Relaxed crystal structures

Al2SnO5 (Cmcm), relaxed in PBE0:
{"group": "Cmcm", "cell": {"a": 3.63, "b": 9.552, "c": 10.061}, "sites": [["Al", "8f", 0, 0.1363, 0.0521], ["Sn", "4c", 0, 0.814, 0.25], ["O", "4c", 0, 0.2245, 0.25], ["O", "8f", 0, 0.0432, 0.6097], ["O", "8f", 0, 0.3096, 0.5663]]}

Al2SnO5 (Cmcm), relaxed in r2SCAN0:
{"group": "Cmcm", "cell": {"a": 3.614, "b": 9.49, "c": 9.991}, "sites": [["Al", "8f", 0, 0.1362, 0.0524], ["Sn", "4c", 0, 0.813, 0.25], ["O", "4c", 0, 0.2244, 0.25], ["O", "8f", 0, 0.0435, 0.6101], ["O", "8f", 0, 0.3101, 0.5662]]}
